Relaxed surfaces of Pr3BiO6 (R-3)

Miller indices refer to the conventional cell with roughly a = 10.2 Å, c = 11.9 Å. A slab's termination, or an adsorbate's site, needn't be the most stable one. Unless it was free, the lattice is the bulk crystal's, which may come from another functional.

A (21-31) slab with H2O added as an adsorbate (Bi12H2O73Pr36), relaxed in r2SCAN with the first 79 atoms held:
123
Lattice="14.1557 0 0 -0.6517 15.6175 0 0 0 25.1692" pbc="T T F"
Bi 13.3 15.35 6.249
O 6.979 12.959 6.781
O -0.34 13.483 6.939
O 11.536 15.255 7.29
O 3.013 14.157 7.391
O 12.994 8.41 7.645
O 10.663 11.192 7.615
O 0.751 0.968 7.692
O 12.586 4.874 7.687
O 5.535 5.012 7.685
O 2.494 6.789 7.716
O 9.568 6.822 7.714
O 3.552 11.247 7.652
O 5.949 8.609 7.821
Pr 0.092 6.478 7.939
Pr 5.044 13.007 7.885
Pr 7.201 6.605 8.023
Pr 3.568 8.935 8.033
Pr 10.71 8.867 8.03
Bi 3.418 4.78 8.083
Bi 10.433 4.751 8.126
Pr 8.436 11.946 8.06
Pr 1.492 12.368 8.079
Pr 2.944 0.351 8.434
Pr 10.084 0.422 8.368
Pr 11.899 12.984 8.376
Pr 13.557 2.84 8.542
O 7.85 0.989 8.57
Pr 6.541 2.919 8.614
O 4.21 2.355 8.721
O 11.154 2.462 8.723
O 9.606 13.724 9.013
O 0.978 4.452 9.12
O 8.085 4.605 9.137
O 1.662 9.892 9.217
O 8.641 9.716 9.252
O 13.542 11.713 9.441
O 6.462 11.758 9.431
Bi 13.725 9.492 9.589
O 1.299 14.048 9.627
Bi 6.531 9.465 9.772
O 5.017 14.197 10.133
O 3.734 5.046 10.19
O 10.807 5.034 10.228
O -0.057 7.096 10.157
O 4.132 8.567 10.219
O 11.279 8.688 10.245
O 7 7.152 10.265
O 13.326 1.962 10.619
O 12.226 14.003 10.637
O 9.885 0.568 10.718
Pr 7.341 0.159 10.791
O 6.274 2.304 10.809
O 2.801 0.659 10.859
Pr -0.219 15.53 11.048
Pr 10.983 2.614 11.137
Pr 3.912 2.668 11.144
Pr 1.462 5.554 11.175
Pr 8.511 5.53 11.264
Bi 2.887 13.964 11.335
Bi 9.965 13.964 11.335
Pr 12.071 6.782 11.405
Pr 4.964 6.757 11.494
Pr 2.515 9.643 11.525
Pr 9.599 9.697 11.532
Pr 5.994 12.399 11.622
O 3.626 11.652 11.81
O 0.152 10.007 11.86
Pr 13.241 12.152 11.878
O 10.697 11.743 11.951
O 7.705 13.926 12.032
O 7.255 10.349 12.05
O 9.303 3.623 12.424
O 13.582 5.16 12.404
O 9.775 7.277 12.441
O 2.294 3.745 12.451
O 6.483 5.216 12.513
O 2.692 7.265 12.479
O 0.758 13.732 12.536
Bi 14.014 2.797 12.95
O 4.485 13.884 13.041
Bi 6.874 2.844 13.078
O 7.051 0.599 13.243
O 14.048 0.487 13.301
O 4.781 2.442 13.457
O 11.919 2.503 13.455
O 12.495 7.713 13.532
O 5.468 7.873 13.542
O 10.318 14.281 13.538
O 2.203 9.952 13.945
O 9.468 9.809 13.976
Pr -0.135 9.408 14.055
Pr 7.041 9.508 14.142
O 12.762 11.369 14.102
Pr 3.44 11.956 14.217
Pr 8.021 14.906 14.276
Pr 10.503 11.967 14.376
Bi 10.133 7.6 14.537
Pr 2.865 3.413 14.616
Pr 9.885 3.449 14.643
Pr 13.381 5.717 14.645
Bi 3.003 7.556 14.584
Pr 4.336 15.581 14.556
Pr 12.063 0.278 14.726
Pr 6.335 5.861 14.728
Pr 0.822 14.95 14.743
O 2.883 1.063 14.923
O 0.476 3.694 14.863
O 3.934 5.538 14.949
O 7.594 3.919 15.016
O 11.047 5.45 14.96
O 0.894 7.318 14.992
O 7.987 7.465 14.998
O 5.545 11.28 15.023
O 9.927 1.096 15.072
O 8.195 12.519 15.142
O 2.76 13.804 15.26
O 6.102 14.438 15.732
O 10.94 13.678 16.107
O 13.191 15.214 16.224
Bi 6.574 12.538 16.379
H 12.659 14.475 16.565
H 10.557 13.66 16.986

A (21-31) slab with H2O added as an adsorbate (Bi12H2O73Pr36), relaxed in r2SCAN with the first 79 atoms held:
123
Lattice="14.1557 0 0 -0.6517 15.6175 0 0 0 25.1692" pbc="T T F"
Bi 13.3 15.35 6.249
O 6.979 12.959 6.781
O -0.34 13.483 6.939
O 11.536 15.255 7.29
O 3.013 14.157 7.391
O 12.994 8.41 7.645
O 10.663 11.192 7.615
O 0.751 0.968 7.692
O 12.586 4.874 7.687
O 5.535 5.012 7.685
O 2.494 6.789 7.716
O 9.568 6.822 7.714
O 3.552 11.247 7.652
O 5.949 8.609 7.821
Pr 0.092 6.478 7.939
Pr 5.044 13.007 7.885
Pr 7.201 6.605 8.023
Pr 3.568 8.935 8.033
Pr 10.71 8.867 8.03
Bi 3.418 4.78 8.083
Bi 10.433 4.751 8.126
Pr 8.436 11.946 8.06
Pr 1.492 12.368 8.079
Pr 2.944 0.351 8.434
Pr 10.084 0.422 8.368
Pr 11.899 12.984 8.376
Pr 13.557 2.84 8.542
O 7.85 0.989 8.57
Pr 6.541 2.919 8.614
O 4.21 2.355 8.721
O 11.154 2.462 8.723
O 9.606 13.724 9.013
O 0.978 4.452 9.12
O 8.085 4.605 9.137
O 1.662 9.892 9.217
O 8.641 9.716 9.252
O 13.542 11.713 9.441
O 6.462 11.758 9.431
Bi 13.725 9.492 9.589
O 1.299 14.048 9.627
Bi 6.531 9.465 9.772
O 5.017 14.197 10.133
O 3.734 5.046 10.19
O 10.807 5.034 10.228
O -0.057 7.096 10.157
O 4.132 8.567 10.219
O 11.279 8.688 10.245
O 7 7.152 10.265
O 13.326 1.962 10.619
O 12.226 14.003 10.637
O 9.885 0.568 10.718
Pr 7.341 0.159 10.791
O 6.274 2.304 10.809
O 2.801 0.659 10.859
Pr -0.219 15.53 11.048
Pr 10.983 2.614 11.137
Pr 3.912 2.668 11.144
Pr 1.462 5.554 11.175
Pr 8.511 5.53 11.264
Bi 2.887 13.964 11.335
Bi 9.965 13.964 11.335
Pr 12.071 6.782 11.405
Pr 4.964 6.757 11.494
Pr 2.515 9.643 11.525
Pr 9.599 9.697 11.532
Pr 5.994 12.399 11.622
O 3.626 11.652 11.81
O 0.152 10.007 11.86
Pr 13.241 12.152 11.878
O 10.697 11.743 11.951
O 7.705 13.926 12.032
O 7.255 10.349 12.05
O 9.303 3.623 12.424
O 13.582 5.16 12.404
O 9.775 7.277 12.441
O 2.294 3.745 12.451
O 6.483 5.216 12.513
O 2.692 7.265 12.479
O 0.758 13.732 12.536
Bi -0.104 2.841 12.907
Bi 6.841 2.785 13.044
O 4.479 13.895 13.054
O 14.099 0.549 13.237
O 7.055 0.601 13.177
O 4.757 2.415 13.416
O 11.931 2.597 13.429
O 12.493 7.707 13.535
O 5.449 7.848 13.556
O 10.314 14.203 13.659
O 9.43 9.839 13.948
O 2.223 9.957 13.95
Pr -0.109 9.396 14.056
Pr 7.024 9.465 14.125
O 12.736 11.324 14.099
Pr 3.489 11.995 14.24
Pr 10.5 11.885 14.301
Pr 8.018 14.931 14.282
Bi 10.148 7.558 14.542
Pr 4.934 0.014 14.64
Pr 12.136 0.359 14.616
Pr 2.862 3.378 14.638
Pr 9.873 3.433 14.628
Pr 13.379 5.708 14.646
Bi 3.007 7.544 14.584
Pr 6.322 5.82 14.723
Pr 0.726 14.909 14.779
O 0.481 3.708 14.85
O 3.943 5.529 14.946
O 11.006 5.477 14.949
O 2.835 1.073 14.968
O 0.89 7.3 14.981
O 7.994 7.414 14.971
O 5.68 11.335 14.973
O 9.894 1.118 15.07
O 7.532 3.814 15.121
O 2.76 13.791 15.305
O 8.405 12.655 15.369
H 6.785 2.587 15.83
O 6.145 14.427 15.752
O 12.94 14.96 15.885
O 6.267 1.755 16.127
Bi 6.647 12.554 16.421
H 6.894 1.222 16.626

A (21-31) slab with H2O added as an adsorbate (Bi12H2O73Pr36), relaxed in r2SCAN with the first 79 atoms held:
123
Lattice="14.1557 0 0 -0.6517 15.6175 0 0 0 25.1692" pbc="T T F"
Bi 13.3 15.35 6.249
O 6.979 12.959 6.781
O -0.34 13.483 6.939
O 11.536 15.255 7.29
O 3.013 14.157 7.391
O 12.994 8.41 7.645
O 10.663 11.192 7.615
O 0.751 0.968 7.692
O 12.586 4.874 7.687
O 5.535 5.012 7.685
O 2.494 6.789 7.716
O 9.568 6.822 7.714
O 3.552 11.247 7.652
O 5.949 8.609 7.821
Pr 0.092 6.478 7.939
Pr 5.044 13.007 7.885
Pr 7.201 6.605 8.023
Pr 3.568 8.935 8.033
Pr 10.71 8.867 8.03
Bi 3.418 4.78 8.083
Bi 10.433 4.751 8.126
Pr 8.436 11.946 8.06
Pr 1.492 12.368 8.079
Pr 2.944 0.351 8.434
Pr 10.084 0.422 8.368
Pr 11.899 12.984 8.376
Pr 13.557 2.84 8.542
O 7.85 0.989 8.57
Pr 6.541 2.919 8.614
O 4.21 2.355 8.721
O 11.154 2.462 8.723
O 9.606 13.724 9.013
O 0.978 4.452 9.12
O 8.085 4.605 9.137
O 1.662 9.892 9.217
O 8.641 9.716 9.252
O 13.542 11.713 9.441
O 6.462 11.758 9.431
Bi 13.725 9.492 9.589
O 1.299 14.048 9.627
Bi 6.531 9.465 9.772
O 5.017 14.197 10.133
O 3.734 5.046 10.19
O 10.807 5.034 10.228
O -0.057 7.096 10.157
O 4.132 8.567 10.219
O 11.279 8.688 10.245
O 7 7.152 10.265
O 13.326 1.962 10.619
O 12.226 14.003 10.637
O 9.885 0.568 10.718
Pr 7.341 0.159 10.791
O 6.274 2.304 10.809
O 2.801 0.659 10.859
Pr -0.219 15.53 11.048
Pr 10.983 2.614 11.137
Pr 3.912 2.668 11.144
Pr 1.462 5.554 11.175
Pr 8.511 5.53 11.264
Bi 2.887 13.964 11.335
Bi 9.965 13.964 11.335
Pr 12.071 6.782 11.405
Pr 4.964 6.757 11.494
Pr 2.515 9.643 11.525
Pr 9.599 9.697 11.532
Pr 5.994 12.399 11.622
O 3.626 11.652 11.81
O 0.152 10.007 11.86
Pr 13.241 12.152 11.878
O 10.697 11.743 11.951
O 7.705 13.926 12.032
O 7.255 10.349 12.05
O 9.303 3.623 12.424
O 13.582 5.16 12.404
O 9.775 7.277 12.441
O 2.294 3.745 12.451
O 6.483 5.216 12.513
O 2.692 7.265 12.479
O 0.758 13.732 12.536
Bi -0.101 2.839 12.907
O 4.418 13.906 13.048
Bi 6.862 2.83 13.071
O 14.126 0.542 13.249
O 7.069 0.611 13.211
O 4.771 2.437 13.447
O 11.943 2.58 13.417
O 12.519 7.726 13.527
O 5.441 7.866 13.552
O 10.322 14.205 13.662
O 2.268 9.853 13.918
O 9.411 9.853 13.941
Pr -0.059 9.367 14.074
Pr 6.991 9.494 14.126
O 12.714 11.363 14.153
Pr 10.433 11.9 14.299
Pr 3.343 12.013 14.257
Pr 8.035 14.965 14.294
Bi 10.133 7.566 14.543
Pr 12.169 0.346 14.625
Pr 2.861 3.386 14.636
Pr 9.883 3.44 14.638
Pr 13.382 5.715 14.643
Bi 3.029 7.551 14.577
Pr 4.291 15.601 14.606
Pr 6.338 5.831 14.732
Pr 0.765 14.882 14.788
O 0.468 3.712 14.852
O 11.012 5.497 14.946
O 5.58 11.385 14.915
H -0.359 11.892 14.922
O 2.862 1.087 15.003
O 7.604 3.907 15.025
O 3.963 5.514 14.954
O 0.891 7.315 14.989
O 7.989 7.462 14.98
O 9.947 1.116 15.07
O 8.339 12.636 15.338
O 0.596 12.073 15.359
O 2.883 13.885 15.376
O 6.148 14.492 15.732
O 12.967 14.883 15.88
H 0.444 12.313 16.28
Bi 6.558 12.589 16.372

A (21-31) slab with H2O added as an adsorbate (Bi12H2O73Pr36), relaxed in r2SCAN with the first 79 atoms held:
123
Lattice="14.1557 0 0 -0.6517 15.6175 0 0 0 25.1692" pbc="T T F"
Bi 13.3 15.35 6.249
O 6.979 12.959 6.781
O -0.34 13.483 6.939
O 11.536 15.255 7.29
O 3.013 14.157 7.391
O 12.994 8.41 7.645
O 10.663 11.192 7.615
O 0.751 0.968 7.692
O 12.586 4.874 7.687
O 5.535 5.012 7.685
O 2.494 6.789 7.716
O 9.568 6.822 7.714
O 3.552 11.247 7.652
O 5.949 8.609 7.821
Pr 0.092 6.478 7.939
Pr 5.044 13.007 7.885
Pr 7.201 6.605 8.023
Pr 3.568 8.935 8.033
Pr 10.71 8.867 8.03
Bi 3.418 4.78 8.083
Bi 10.433 4.751 8.126
Pr 8.436 11.946 8.06
Pr 1.492 12.368 8.079
Pr 2.944 0.351 8.434
Pr 10.084 0.422 8.368
Pr 11.899 12.984 8.376
Pr 13.557 2.84 8.542
O 7.85 0.989 8.57
Pr 6.541 2.919 8.614
O 4.21 2.355 8.721
O 11.154 2.462 8.723
O 9.606 13.724 9.013
O 0.978 4.452 9.12
O 8.085 4.605 9.137
O 1.662 9.892 9.217
O 8.641 9.716 9.252
O 13.542 11.713 9.441
O 6.462 11.758 9.431
Bi 13.725 9.492 9.589
O 1.299 14.048 9.627
Bi 6.531 9.465 9.772
O 5.017 14.197 10.133
O 3.734 5.046 10.19
O 10.807 5.034 10.228
O -0.057 7.096 10.157
O 4.132 8.567 10.219
O 11.279 8.688 10.245
O 7 7.152 10.265
O 13.326 1.962 10.619
O 12.226 14.003 10.637
O 9.885 0.568 10.718
Pr 7.341 0.159 10.791
O 6.274 2.304 10.809
O 2.801 0.659 10.859
Pr -0.219 15.53 11.048
Pr 10.983 2.614 11.137
Pr 3.912 2.668 11.144
Pr 1.462 5.554 11.175
Pr 8.511 5.53 11.264
Bi 2.887 13.964 11.335
Bi 9.965 13.964 11.335
Pr 12.071 6.782 11.405
Pr 4.964 6.757 11.494
Pr 2.515 9.643 11.525
Pr 9.599 9.697 11.532
Pr 5.994 12.399 11.622
O 3.626 11.652 11.81
O 0.152 10.007 11.86
Pr 13.241 12.152 11.878
O 10.697 11.743 11.951
O 7.705 13.926 12.032
O 7.255 10.349 12.05
O 9.303 3.623 12.424
O 13.582 5.16 12.404
O 9.775 7.277 12.441
O 2.294 3.745 12.451
O 6.483 5.216 12.513
O 2.692 7.265 12.479
O 0.758 13.732 12.536
Bi -0.092 2.87 12.88
Bi 6.916 2.914 13.029
O 0.052 0.585 13.243
O 7.034 0.606 13.162
O 11.954 2.592 13.404
O 4.796 2.496 13.463
O 12.499 7.711 13.522
O 5.434 7.828 13.525
O 3.543 14.147 13.513
O 10.391 14.24 13.63
O 2.228 9.867 13.915
Pr -0.141 9.386 14.049
O 9.4 9.852 13.968
Pr 6.881 9.527 14.14
O 12.708 11.306 14.091
O 5.903 12.032 14.124
Pr 3.485 11.775 14.304
Pr 10.482 11.896 14.296
Pr 8.1 14.999 14.273
Bi 10.081 7.614 14.542
Pr 5.085 0.28 14.566
Pr 12.238 0.363 14.609
Pr 9.918 3.46 14.649
Bi 2.994 7.549 14.585
Pr 2.848 3.406 14.66
Pr 13.365 5.723 14.652
Pr 6.318 5.856 14.745
Pr 0.863 14.891 14.712
O 0.48 3.714 14.844
O 7.607 3.922 14.988
O 3.934 5.504 14.978
O 11.024 5.494 14.981
O 0.879 7.315 15.002
O 7.951 7.483 14.969
O 9.999 1.142 15.062
O 2.984 1.076 15.173
O 8.476 12.823 15.4
O 4.966 10.233 15.697
O 6.14 14.636 15.688
O 2.065 12.963 15.775
O 13.102 14.935 15.805
Bi 6.53 12.629 16.06
H 4.597 9.653 16.37
H 1.615 12.62 16.551
